Relaxed structures: Co4N

The amount of Mg in Co4N was varied, by putting it in place of one Co atom (12-fold site) in cells of 40, 20 and 10 atoms. In each cell the atoms and the lattice relaxed.

Mg substituting for Co (12-fold site) in Co4N (Pm-3m), 3.12% Mg, spin-polarized, relaxed in PBEsol (our DFT code):
{"group": "Pm-3m", "cell": {"a": 7.36}, "sites": [["Co", "1b", 0.5, 0.5, 0.5], ["Co", "3c", 0, 0.5, 0.5], ["Co", "3d", 0, 0, 0.5], ["Co", "12i", 0, 0.2618, 0.2618], ["Co", "12j", 0.2508, 0.2508, 0.5], ["Mg", "1a", 0, 0, 0], ["N", "8g", 0.2487, 0.2487, 0.2487]]}

Mg substituting for Co (12-fold site) in Co4N (Pm-3m), 6.25% Mg, spin-polarized, relaxed in PBEsol (our DFT code):
{"group": "Im-3m", "cell": {"a": 7.383}, "sites": [["Co", "6b", 0, 0, 0.5], ["Co", "24h", 0, 0.2594, 0.2594], ["Mg", "2a", 0, 0, 0], ["N", "8c", 0.25, 0.25, 0.25]]}

Mg substituting for Co (12-fold site) in Co4N (Pm-3m), 12.5% Mg, spin-polarized, relaxed in PBEsol (our DFT code):
{"group": "Fm-3m", "cell": {"a": 7.404}, "sites": [["Co", "4b", 0, 0, 0.5], ["Co", "24d", 0, 0.25, 0.25], ["Mg", "4a", 0, 0, 0], ["N", "8c", 0.25, 0.25, 0.25]]}

Mg substituting for Co (12-fold site) in Co4N (Pm-3m), 12.5% Mg, spin-polarized, relaxed in AM05 (Quantum ESPRESSO):
{"group": "Fm-3m", "cell": {"a": 7.391}, "sites": [["Co", "4b", 0, 0, 0.5], ["Co", "24d", 0, 0.25, 0.25], ["Mg", "4a", 0, 0, 0], ["N", "8c", 0.25, 0.25, 0.25]]}
